Relaxed surfaces of Mo3H3N8AlOSi2 (P3m1)

Miller indices refer to the conventional cell with roughly a = 2.9 Å, c = 23.7 Å. A slab's termination, or an adsorbate's site, needn't be the most stable one. Unless it was free, the lattice is the bulk crystal's, which may come from another functional.

A (10-12) slab (5 Al, 15 H, 15 Mo, 40 N, 5 O and 10 Si atoms), relaxed in r2SCAN+D4 with the first 32 atoms held:
90
Lattice="2.9054 0 0 0 24.507 0 0 0 26.6442" pbc="T T F"
Mo 1.453 7.31 11.151
N 1.453 16.664 11.4
H 0 21.248 11.505
N 0 22.24 11.713
Si 1.453 18.344 11.752
O 1.453 2.665 11.891
Mo 0 15.281 11.967
N 0 0.126 12.215
H 1.453 4.791 12.337
N 1.453 5.782 12.545
Al 0 1.853 12.577
N 0 10.536 12.685
Mo 1.453 23.253 12.782
N 1.453 8.177 13.047
H 0 12.761 13.152
Si 1.453 9.857 13.4
N 0 13.752 13.36
N 1.453 18.506 13.5
Mo 0 6.794 13.614
N 0 16.147 13.862
H 1.453 20.731 13.967
Si 0 17.827 14.215
N 1.453 21.723 14.175
O 0 2.148 14.353
Mo 1.453 14.764 14.429
N 1.453 24.117 14.678
H 0 4.274 14.799
Al 1.453 1.336 15.04
N 0 5.265 15.007
N 1.453 10.019 15.148
Mo 0 22.736 15.245
N 0 7.66 15.51
N 0 0.82 7.154
Al 0 2.755 7.371
N 1.453 6.968 7.696
H 1.453 5.95 7.765
N 0 11.833 8.032
Mo 1.453 24.432 7.987
N 1.453 9.361 8.244
H 0 13.823 8.227
Si 1.453 11.137 8.476
N 0 14.823 8.525
Mo 0 8.019 8.626
N 1.453 19.736 8.844
N 0 17.263 9.042
H 1.453 21.741 8.961
N 1.453 22.767 9.175
O 0 3.116 9.324
Si 0 19.044 9.309
Mo 1.453 15.91 9.394
H 0 5.424 9.692
N 1.453 0.671 9.804
N 0 6.383 10.02
Al 1.453 2.465 10.055
N 1.453 11.098 10.332
Mo 0 23.751 10.333
N 0 8.695 10.62
H 1.453 13.358 10.564
Si 0 10.431 10.928
N 1.453 14.331 10.873
N 0 19.024 11.147
H 1.453 12.245 15.627
N 1.453 13.241 15.834
Si 0 9.317 15.884
N 0 17.978 15.955
Mo 1.453 6.241 16.067
N 1.453 15.622 16.322
H 1.453 3.571 16.525
O 1.453 1.827 16.713
Si 1.453 17.325 16.673
Mo 0 14.253 16.9
N 1.453 4.471 16.985
H 0 20.616 17.104
N 0 21.63 17.051
N 0 9.154 17.65
N 0 24.202 17.691
Al 0 1.597 17.762
Mo 1.453 22.799 18.016
H 0 11.703 18.075
N 1.453 6.593 18.213
Mo 0 4.986 18.262
N 0 12.693 18.316
Si 1.453 8.359 18.363
N 1.453 17.485 18.388
O 0 3.073 18.764
N 0 15.137 18.863
Si 0 16.882 19.229
Mo 1.453 13.757 19.302
N 1.453 22.348 19.685
H 1.453 22.172 20.681

A (11-20) slab (8 Al, 24 H, 24 Mo, 64 N, 8 O and 16 Si atoms), relaxed in r2SCAN+D4 with the first 72 atoms held:
144
Lattice="5.0323 0 0 0 23.9848 0 0 0 24.7488" pbc="T T F"
N 2.516 1.185 10.195
Al 2.516 2.949 10.195
O 0.839 3.603 10.195
H 0.839 5.775 10.195
N 0.839 6.788 10.195
Mo 2.516 7.997 10.195
N 0.839 9.235 10.195
Si 0.839 10.951 10.195
N 4.194 11.469 10.195
H 4.194 13.743 10.195
N 4.194 14.756 10.195
Mo 0.839 15.965 10.195
N 4.194 17.203 10.195
Si 4.194 18.919 10.195
N 2.516 19.437 10.195
H 2.516 21.711 10.195
N 2.516 22.724 10.195
Mo 4.194 23.935 10.195
N 0 1.185 11.648
Al 0 2.949 11.648
O 3.355 3.603 11.648
H 3.355 5.775 11.648
N 3.355 6.788 11.648
Mo 0 7.997 11.648
N 3.355 9.235 11.648
Si 3.355 10.951 11.648
N 1.677 11.469 11.648
H 1.677 13.743 11.648
N 1.677 14.756 11.648
Mo 3.355 15.965 11.648
N 1.677 17.203 11.648
Si 1.677 18.919 11.648
N 0 19.437 11.648
H 0 21.711 11.648
N 0 22.724 11.648
Mo 1.677 23.935 11.648
N 2.516 1.185 13.101
Al 2.516 2.949 13.101
O 0.839 3.603 13.101
H 0.839 5.775 13.101
N 0.839 6.788 13.101
Mo 2.516 7.997 13.101
N 0.839 9.235 13.101
Si 0.839 10.951 13.101
N 4.194 11.469 13.101
H 4.194 13.743 13.101
N 4.194 14.756 13.101
Mo 0.839 15.965 13.101
N 4.194 17.203 13.101
Si 4.194 18.919 13.101
N 2.516 19.437 13.101
H 2.516 21.711 13.101
N 2.516 22.724 13.101
Mo 4.194 23.935 13.101
N 0 1.185 14.553
Al 0 2.949 14.553
O 3.355 3.603 14.553
H 3.355 5.775 14.553
N 3.355 6.788 14.553
Mo 0 7.997 14.553
N 3.355 9.235 14.553
Si 3.355 10.951 14.553
N 1.677 11.469 14.553
H 1.677 13.743 14.553
N 1.677 14.756 14.553
Mo 3.355 15.965 14.553
N 1.677 17.203 14.553
Si 1.677 18.919 14.553
N 0 19.437 14.553
H 0 21.711 14.553
N 0 22.724 14.553
Mo 1.677 23.935 14.553
N 2.721 1.127 7.095
N 1.017 9.224 7.13
N 4.379 17.186 7.13
Al 2.397 2.829 7.347
O 0.909 3.632 7.346
N 0.978 6.702 7.334
N 4.332 14.659 7.342
Mo 2.441 7.931 7.381
N 4.238 11.509 7.368
Mo 0.759 15.883 7.383
N 2.563 19.465 7.366
N 2.645 22.582 7.37
Mo 4.089 23.827 7.385
H 1.003 5.691 7.489
Si 0.662 10.798 7.526
H 4.352 13.642 7.483
Si 4.021 18.759 7.526
H 2.674 21.57 7.54
N 0.033 1.152 8.697
Al 0.01 2.965 8.653
O 3.352 3.539 8.719
Mo 5.017 7.974 8.684
N 3.37 9.215 8.731
Si 3.378 10.97 8.691
Mo 3.34 15.937 8.687
N 1.694 17.176 8.729
Si 1.703 18.931 8.692
Mo 1.666 23.9 8.685
H 3.319 5.743 8.811
N 3.378 6.756 8.784
N 1.697 11.458 8.763
H 1.648 13.706 8.816
N 1.7 14.722 8.792
N 0.022 19.42 8.762
H 5.025 21.667 8.838
N 0.03 22.682 8.803
H 0.803 5.743 15.938
H 4.164 13.706 15.933
H 2.509 21.667 15.911
N 2.546 22.682 15.946
O 0.836 3.539 16.03
N 0.862 6.756 15.965
N 0.854 9.215 16.017
N 4.213 11.458 15.986
N 4.217 14.722 15.957
N 4.21 17.176 16.02
N 2.538 19.42 15.987
N 2.549 1.152 16.052
Al 2.526 2.965 16.096
Mo 2.5 7.974 16.064
Si 0.862 10.97 16.058
Mo 0.824 15.937 16.062
Si 4.219 18.931 16.057
Mo 4.182 23.9 16.063
Si 3.178 10.798 17.223
Si 1.505 18.759 17.222
H 0.157 21.57 17.209
H 3.519 5.691 17.26
H 1.836 13.642 17.266
Al 4.913 2.829 17.402
O 3.425 3.632 17.402
N 3.494 6.702 17.415
Mo 4.957 7.931 17.367
N 1.722 11.509 17.381
N 1.815 14.659 17.407
Mo 3.275 15.883 17.366
N 0.046 19.465 17.383
N 0.129 22.582 17.378
Mo 1.573 23.827 17.364
N 3.533 9.224 17.618
N 1.863 17.186 17.618
N 0.205 1.127 17.654

A (10-12) slab (5 Al, 15 H, 15 Mo, 40 N, 5 O and 10 Si atoms), relaxed in r2SCAN+D4 with the first 35 atoms held:
90
Lattice="2.9054 0 0 0 24.507 0 0 0 27.3545" pbc="T T F"
H 0 4.274 11.4
Al 1.453 1.336 11.64
N 0 5.265 11.608
N 1.453 10.019 11.748
Mo 0 22.736 11.845
N 0 7.66 12.11
H 1.453 12.244 12.215
N 1.453 13.236 12.423
Si 0 9.34 12.463
N 0 17.989 12.563
Mo 1.453 6.277 12.677
N 1.453 15.63 12.925
H 0 20.215 13.03
N 0 21.206 13.238
Si 1.453 17.31 13.278
O 1.453 1.632 13.416
Mo 0 14.247 13.492
N 0 23.6 13.741
H 1.453 3.757 13.862
Al 0 0.819 14.103
N 1.453 4.749 14.07
N 0 9.502 14.211
Mo 1.453 22.219 14.308
N 1.453 7.143 14.573
H 0 11.727 14.678
Si 1.453 8.823 14.925
N 0 12.719 14.886
N 1.453 17.473 15.026
Mo 0 5.76 15.139
N 0 15.114 15.388
H 1.453 19.698 15.493
Si 0 16.794 15.74
N 1.453 20.69 15.701
O 0 1.115 15.879
Mo 1.453 13.731 15.955
N 1.453 14.367 7.623
H 1.453 13.351 7.719
N 0 19.26 7.907
N 1.453 16.786 8.125
Si 1.453 18.571 8.345
H 0 21.23 8.259
N 0 22.257 8.443
Mo 0 15.439 8.495
O 1.453 2.806 8.718
N 0 0.165 8.91
Al 0 2.026 9.068
H 1.453 4.748 9.055
N 1.453 5.757 9.255
Mo 1.453 23.361 9.273
N 0 10.641 9.43
H 0 12.824 9.646
N 1.453 8.187 9.717
Si 1.453 9.972 9.928
N 0 13.825 9.913
Mo 0 6.855 10.098
N 1.453 18.542 10.202
N 0 16.149 10.487
H 1.453 20.797 10.455
N 1.453 21.775 10.748
Si 0 17.884 10.807
O 0 2.077 11.028
Mo 1.453 14.775 11.026
N 1.453 24.072 11.294
N 1.453 23.077 16.2
H 0 3.258 16.381
Al 1.453 0.32 16.635
N 0 4.255 16.565
N 1.453 9.003 16.661
Mo 0 21.709 16.773
N 0 6.645 17.027
H 1.453 11.185 17.096
Si 0 8.338 17.387
N 1.453 12.173 17.361
N 0 16.977 17.456
Mo 1.453 5.282 17.621
N 1.453 14.615 17.934
H 0 19.159 17.893
N 0 20.145 18.163
Si 1.453 16.361 18.319
O 1.453 0.554 18.383
Mo 0 13.226 18.351
N 0 22.576 18.704
H 1.453 2.748 18.798
N 1.453 3.737 19.041
N 0 8.525 19.095
Mo 1.453 21.201 19.159
Al 0 24.332 19.325
N 1.453 6.178 19.577
Mo 0 4.799 20.026
Si 1.453 7.923 19.952

A (10-12) slab (5 Al, 15 H, 15 Mo, 40 N, 5 O and 10 Si atoms), relaxed in r2SCAN+D4 with the first 35 atoms held:
90
Lattice="2.9054 0 0 0 24.507 0 0 0 27.3545" pbc="T T F"
H 0 4.274 11.4
Al 1.453 1.336 11.64
N 0 5.265 11.608
N 1.453 10.019 11.748
Mo 0 22.736 11.845
N 0 7.66 12.11
H 1.453 12.244 12.215
N 1.453 13.236 12.423
Si 0 9.34 12.463
N 0 17.989 12.563
Mo 1.453 6.277 12.677
N 1.453 15.63 12.925
H 0 20.215 13.03
N 0 21.206 13.238
Si 1.453 17.31 13.278
O 1.453 1.632 13.416
Mo 0 14.247 13.492
N 0 23.6 13.741
H 1.453 3.757 13.862
Al 0 0.819 14.103
N 1.453 4.749 14.07
N 0 9.502 14.211
Mo 1.453 22.219 14.308
N 1.453 7.143 14.573
H 0 11.727 14.678
Si 1.453 8.823 14.925
N 0 12.719 14.886
N 1.453 17.473 15.026
Mo 0 5.76 15.139
N 0 15.114 15.388
H 1.453 19.698 15.493
Si 0 16.794 15.74
N 1.453 20.69 15.701
O 0 1.115 15.879
Mo 1.453 13.731 15.955
N 1.453 14.358 7.622
H 1.453 13.341 7.7
N 0 19.252 7.908
N 1.453 16.783 8.121
H 0 21.241 8.238
Si 1.453 18.561 8.351
N 0 22.264 8.436
Mo 0 15.435 8.49
O 1.453 2.81 8.721
N 0 0.167 8.917
Al 0 2.027 9.067
H 1.453 4.754 9.078
N 1.453 5.767 9.255
Mo 1.453 23.358 9.285
N 0 10.646 9.431
H 0 12.827 9.646
N 1.453 8.191 9.722
Si 1.453 9.975 9.928
N 0 13.826 9.916
Mo 0 6.855 10.111
N 1.453 18.542 10.202
N 0 16.15 10.484
H 1.453 20.793 10.46
N 1.453 21.773 10.747
Si 0 17.882 10.808
O 0 2.079 11.03
Mo 1.453 14.776 11.026
N 1.453 24.074 11.3
N 1.453 23.068 16.213
H 0 3.264 16.387
Al 1.453 0.315 16.624
N 0 4.26 16.572
N 1.453 9.008 16.658
Mo 0 21.699 16.78
N 0 6.653 17.024
H 1.453 11.191 17.11
Si 0 8.347 17.388
N 1.453 12.181 17.367
N 0 16.984 17.453
Mo 1.453 5.292 17.623
H 0 19.114 17.832
N 1.453 14.626 17.914
N 0 20.097 18.121
Si 1.453 16.371 18.324
O 1.453 0.514 18.381
Mo 0 13.242 18.352
H 1.453 2.777 18.838
N 0 22.511 18.76
N 1.453 3.767 19.07
N 0 8.552 19.092
Mo 1.453 21.114 19.15
Al 0 24.289 19.295
N 1.453 6.214 19.547
Mo 0 4.85 20.037
Si 1.453 7.952 19.955

A (10-14) slab (5 Al, 15 H, 15 Mo, 40 N, 5 O and 10 Si atoms), relaxed in r2SCAN+D4 with the first 32 atoms held:
90
Lattice="2.9054 0 0 0 26.0108 0 0 0 25.2551" pbc="T T F"
H 0 4.676 10.613
H 0 13.321 10.602
N 0 5.61 11.005
N 0 14.255 10.994
N 0 22.901 10.984
N 0 16.512 11.941
N 0 25.156 11.93
N 0 7.866 11.952
N 1.453 10.251 12.043
N 1.453 18.896 12.032
O 1.453 1.7 12.093
Mo 1.453 6.401 12.246
Mo 1.453 15.046 12.236
Mo 1.453 23.693 12.226
Al 0 0.772 12.613
Si 0 9.449 12.616
Si 0 18.094 12.605
H 1.453 3.702 12.933
H 1.453 12.348 12.922
H 1.453 20.993 12.912
N 1.453 4.636 13.325
N 1.453 13.282 13.314
N 1.453 21.927 13.304
N 1.453 6.893 14.272
N 1.453 15.538 14.261
N 1.453 24.183 14.25
O 0 0.726 14.413
N 0 9.278 14.363
N 0 17.923 14.352
Mo 0 22.72 14.546
Mo 0 5.427 14.566
Mo 0 14.073 14.556
N 0 1.015 7.319
N 0 9.84 7.424
N 0 18.446 7.416
O 1.453 3.673 7.481
N 1.453 12.353 7.625
N 1.453 20.962 7.597
Al 0 2.877 7.787
Mo 1.453 8.617 7.772
Mo 1.453 17.219 7.765
Mo 1.453 25.846 7.771
Si 0 11.667 7.994
Si 0 20.28 7.972
H 1.453 5.775 8.139
H 1.453 14.365 8.162
H 1.453 23.006 8.159
N 1.453 6.699 8.573
N 1.453 15.319 8.57
N 1.453 23.956 8.573
N 1.453 0.171 9.691
O 0 2.674 9.712
N 1.453 8.904 9.697
N 1.453 17.537 9.683
N 0 11.274 9.801
N 0 19.905 9.783
Mo 0 7.394 9.916
Mo 0 16.028 9.908
Mo 0 24.671 9.911
Al 1.453 1.884 10.278
Si 1.453 10.54 10.325
Si 1.453 19.174 10.31
H 0 21.966 10.579
Si 1.453 8.481 14.931
Si 1.453 17.125 14.916
Al 1.453 25.818 14.992
H 0 19.947 15.124
H 0 2.691 15.189
H 0 11.315 15.159
N 0 3.593 15.646
N 0 12.226 15.611
N 0 20.857 15.577
N 1.453 8.276 16.648
N 1.453 16.904 16.635
N 0 5.847 16.746
N 0 23.048 16.734
N 0 14.46 16.755
Mo 1.453 21.582 16.843
O 1.453 25.614 16.754
Mo 1.453 4.357 16.9
Mo 1.453 12.966 16.871
Si 0 7.49 17.293
Si 0 16.112 17.262
Al 0 24.73 17.432
N 1.453 12.123 18.388
N 1.453 20.716 18.352
N 1.453 3.575 18.451
H 1.453 20.181 19.213
H 1.453 11.609 19.261
H 1.453 3.144 19.367

A (11-22) slab (8 Al, 24 H, 24 Mo, 64 N, 8 O and 16 Si atoms), relaxed in r2SCAN+D4 with the first 54 atoms held:
144
Lattice="5.0323 0 0 0 24.1601 0 0 0 26.3179" pbc="T T F"
N 0 0.477 11.064
H 4.194 13.119 11.132
Al 0 2.229 11.277
N 4.194 14.124 11.254
O 3.355 2.878 11.355
Mo 0.839 15.325 11.4
N 4.194 16.554 11.549
H 3.355 5.034 11.616
N 3.355 6.04 11.738
Si 4.194 18.258 11.755
N 2.516 18.772 11.817
Mo 0 7.241 11.884
N 3.355 8.469 12.032
H 2.516 21.029 12.091
Si 3.355 10.173 12.239
N 2.516 22.035 12.212
N 1.677 10.687 12.301
Mo 4.194 23.237 12.358
N 2.516 0.303 12.507
H 1.677 12.944 12.575
Al 2.516 2.054 12.719
N 1.677 13.95 12.696
O 0.839 2.703 12.797
Mo 3.355 15.151 12.842
N 1.677 16.379 12.991
H 0.839 4.86 13.059
N 0.839 5.865 13.18
Si 1.677 18.083 13.197
Mo 2.516 7.066 13.326
N 0 18.597 13.259
N 0.839 8.294 13.475
H 0 20.854 13.533
Si 0.839 9.998 13.681
N 4.194 10.512 13.743
N 0 21.86 13.655
Mo 1.677 23.063 13.8
N 0 0.128 13.949
H 4.194 12.769 14.017
N 4.194 13.775 14.139
Al 0 1.879 14.161
O 3.355 2.529 14.24
Mo 0.839 14.976 14.284
N 4.194 16.204 14.433
H 3.355 4.685 14.501
N 3.355 5.69 14.623
Si 4.194 17.908 14.639
N 2.516 18.422 14.702
Mo 0 6.891 14.768
N 3.355 8.119 14.917
H 2.516 20.68 14.975
Si 3.355 9.823 15.123
N 2.516 21.685 15.097
N 1.677 10.338 15.185
Mo 4.194 22.888 15.242
N 1 6.46 7.455
N 1.026 8.999 7.545
H 1.101 5.453 7.597
Mo 2.465 7.696 7.645
N 0.216 0.781 7.964
N 0.17 22.389 7.973
Si 0.662 10.508 8.145
N 4.24 11.242 8.081
Mo 1.611 23.656 8.122
H 0.285 21.394 8.168
Al 4.902 2.441 8.427
H 4.35 13.357 8.424
N 4.329 14.383 8.407
O 3.424 3.271 8.526
N 4.371 16.923 8.503
Mo 0.754 15.596 8.598
H 3.358 5.336 8.785
N 3.393 6.352 8.889
Mo 5.023 7.576 8.934
N 2.556 19.174 9.017
N 3.378 8.804 9.141
Si 4.013 18.438 9.085
Si 3.374 10.549 9.324
H 2.549 21.322 9.304
N 2.571 22.343 9.389
Mo 4.2 23.567 9.413
N 1.691 11.015 9.456
N 2.568 0.642 9.572
Al 2.525 2.447 9.747
H 1.645 13.257 9.748
O 0.829 2.986 9.872
N 1.698 14.267 9.851
Mo 3.338 15.486 9.899
H 0.821 5.225 10.15
N 1.693 16.714 10.089
N 0.834 6.231 10.28
Si 1.698 18.461 10.265
Mo 2.534 7.414 10.443
N 0.017 18.936 10.391
N 0.839 8.633 10.568
H 0.003 21.226 10.637
Si 0.829 10.343 10.825
N 0.008 22.234 10.766
N 4.189 10.848 10.89
Mo 1.706 23.424 10.921
N 2.507 24.086 15.431
H 1.669 12.605 15.495
Al 2.502 1.703 15.625
N 1.671 13.615 15.607
O 0.809 2.291 15.691
Mo 3.37 14.803 15.726
H 0.809 4.486 15.885
N 1.674 16.013 15.892
N 0.863 5.49 16.022
Si 1.666 17.733 16.051
N 5.028 18.246 16.107
Mo 2.502 6.688 16.263
H 5.024 20.459 16.317
N 0.854 7.924 16.368
N 0.023 21.465 16.471
Si 0.862 9.663 16.62
N 4.212 10.151 16.607
Mo 1.661 22.654 16.743
H 4.17 12.404 16.85
N 0.027 23.873 16.888
N 4.223 13.41 16.987
H 3.536 4.296 17.145
Al 5.025 1.506 17.166
O 3.338 2.086 17.155
Mo 0.825 14.606 17.236
N 4.216 15.843 17.32
N 3.491 5.266 17.451
N 2.531 18.062 17.531
Mo 4.967 6.489 17.557
Si 4.214 17.584 17.565
H 2.663 20.215 17.571
Si 3.178 9.348 17.756
N 2.629 21.188 17.878
N 3.535 7.736 17.955
N 1.721 10.032 18
Mo 4.081 22.42 18.026
H 1.841 12.193 18.165
Al 2.381 1.232 18.437
N 1.821 13.185 18.427
O 0.886 2.002 18.542
Mo 3.274 14.417 18.515
N 2.723 23.668 18.466
Si 1.498 17.296 18.7
N 1.866 15.684 18.913
N 0.036 17.967 18.937

A (10-12) slab (10 Al, 30 H, 30 Mo, 80 N, 10 O and 20 Si atoms), relaxed in r2SCAN+D4 with the first 68 atoms held:
180
Lattice="5.8108 0 0 0 24.507 0 0 0 26.9898" pbc="T T F"
N 1.453 21.723 11.243
N 4.358 21.723 11.243
Si 0 17.827 11.282
Si 2.905 17.827 11.282
O 0 2.148 11.421
O 2.905 2.148 11.421
Mo 1.453 14.764 11.497
Mo 4.358 14.764 11.497
N 1.453 24.117 11.745
N 4.358 24.117 11.745
H 0 4.274 11.867
H 2.905 4.274 11.867
Al 1.453 1.336 12.107
Al 4.358 1.336 12.107
N 0 5.265 12.075
N 2.905 5.265 12.075
N 1.453 10.019 12.215
N 4.358 10.019 12.215
Mo 0 22.736 12.312
Mo 2.905 22.736 12.312
N 0 7.66 12.577
N 2.905 7.66 12.577
H 1.453 12.244 12.682
H 4.358 12.244 12.682
Si 0 9.34 12.93
Si 2.905 9.34 12.93
N 1.453 13.236 12.89
N 4.358 13.236 12.89
N 0 17.989 13.03
N 2.905 17.989 13.03
Mo 1.453 6.277 13.144
Mo 4.358 6.277 13.144
N 1.453 15.63 13.392
N 4.358 15.63 13.392
H 0 20.215 13.497
H 2.905 20.215 13.497
Si 1.453 17.31 13.745
Si 4.358 17.31 13.745
N 0 21.206 13.705
N 2.905 21.206 13.705
O 1.453 1.632 13.883
O 4.358 1.632 13.883
Mo 0 14.247 13.959
Mo 2.905 14.247 13.959
N 0 23.6 14.207
N 2.905 23.6 14.207
H 1.453 3.757 14.329
H 4.358 3.757 14.329
N 1.453 4.749 14.537
N 4.358 4.749 14.537
Al 0 0.819 14.57
Al 2.905 0.819 14.57
N 0 9.502 14.678
N 2.905 9.502 14.678
Mo 1.453 22.219 14.775
Mo 4.358 22.219 14.775
N 1.453 7.143 15.04
N 4.358 7.143 15.04
H 0 11.727 15.144
H 2.905 11.727 15.144
Si 1.453 8.823 15.392
Si 4.358 8.823 15.392
N 0 12.719 15.352
N 2.905 12.719 15.352
N 1.453 17.473 15.493
N 4.358 17.473 15.493
Mo 0 5.76 15.606
Mo 2.905 5.76 15.606
H 1.458 14.3 7.065
N 1.453 11.017 7.395
N 2.928 8.625 7.716
N 5.787 8.625 7.716
Mo 1.603 23.659 7.779
Si 2.913 10.43 7.947
Si 5.803 10.43 7.947
H 2.928 20.062 7.873
N 4.361 14.397 7.999
H 4.358 13.38 8.088
N 1.457 14.353 8.084
Mo 1.452 7.496 8.34
Mo 4.358 7.466 8.342
N 2.913 19.167 8.339
N 2.849 22.515 8.303
N 0.005 19.281 8.354
N 1.454 16.788 8.546
H 0.182 21.348 8.486
N 4.365 16.756 8.576
N 0.131 22.384 8.639
Si 1.4 18.512 8.828
Si 4.423 18.502 8.824
Mo 0.003 15.408 8.966
Mo 2.907 15.412 8.965
O 1.434 2.845 9.058
O 4.346 2.764 9.064
N 0.071 0.176 9.216
N 2.802 0.194 9.204
H 1.447 4.809 9.315
H 4.358 4.79 9.341
Al 0.003 2.046 9.515
Al 2.872 2.069 9.52
N 1.452 5.815 9.525
N 4.358 5.796 9.542
Mo 4.39 23.329 9.746
N 2.919 10.547 9.778
N 5.797 10.547 9.779
Mo 1.464 23.262 10.022
N 1.452 8.222 10.148
H 0.028 12.848 10.08
H 2.878 12.849 10.078
N 4.358 8.207 10.152
N 0.003 13.81 10.406
N 2.903 13.811 10.404
Si 1.453 9.94 10.458
Si 4.358 9.92 10.473
Mo 0.001 6.785 10.68
Mo 2.904 6.785 10.68
N 1.456 18.515 10.666
N 4.356 18.51 10.662
N 0.003 16.13 10.939
N 2.904 16.13 10.937
H 1.45 20.719 11.034
H 4.368 20.73 10.987
N 0 15.106 15.849
N 2.905 15.104 15.846
H 1.436 19.717 15.986
H 4.367 19.688 16.029
Si 0 16.798 16.207
Si 2.905 16.796 16.205
N 1.445 20.717 16.169
N 4.368 20.691 16.195
O 0.03 1.042 16.353
O 2.9 1.049 16.354
Mo 1.452 13.73 16.423
Mo 4.358 13.736 16.423
N 4.354 23.05 16.684
N 1.462 23.061 16.682
N 4.358 9.145 17.022
Al 4.37 0.291 17.054
H 3.088 3.321 17.05
H 5.6 3.32 17.115
N 2.907 4.314 17.14
Al 1.467 0.291 17.181
N 5.721 4.323 17.191
N 1.452 8.968 17.305
Mo 2.903 21.693 17.277
Mo 5.807 21.71 17.259
N 0.085 6.651 17.447
N 2.8 6.655 17.459
H 4.358 11.207 17.533
H 1.452 11.185 17.578
N 1.452 12.176 17.836
N 4.358 12.182 17.836
Si 3.086 8.29 17.901
Si 5.619 8.275 17.904
N 0.004 16.971 17.92
N 2.9 16.96 17.915
Mo 1.429 5.326 18.135
H 2.422 19.184 18.09
Mo 4.309 5.508 18.23
H 0.196 19.242 18.2
N 1.451 14.618 18.377
N 4.359 14.625 18.391
N 2.673 20.06 18.543
N 0.044 20.195 18.533
O 4.381 0.555 18.765
Mo 0 13.24 18.822
Mo 2.904 13.241 18.821
Si 1.453 16.353 18.79
Si 4.356 16.369 18.759
O 1.481 0.486 18.962
N 4.343 7.809 19.083
N 2.888 22.509 19.123
N 0.136 22.554 19.235
Mo 1.463 21.262 19.5
N 4.003 4.519 19.671
Al 3.037 24.251 19.725
Al 5.727 24.297 19.745
N 1.005 5.323 19.837
H 3.333 3.86 20.061
H 0.525 5.42 20.724
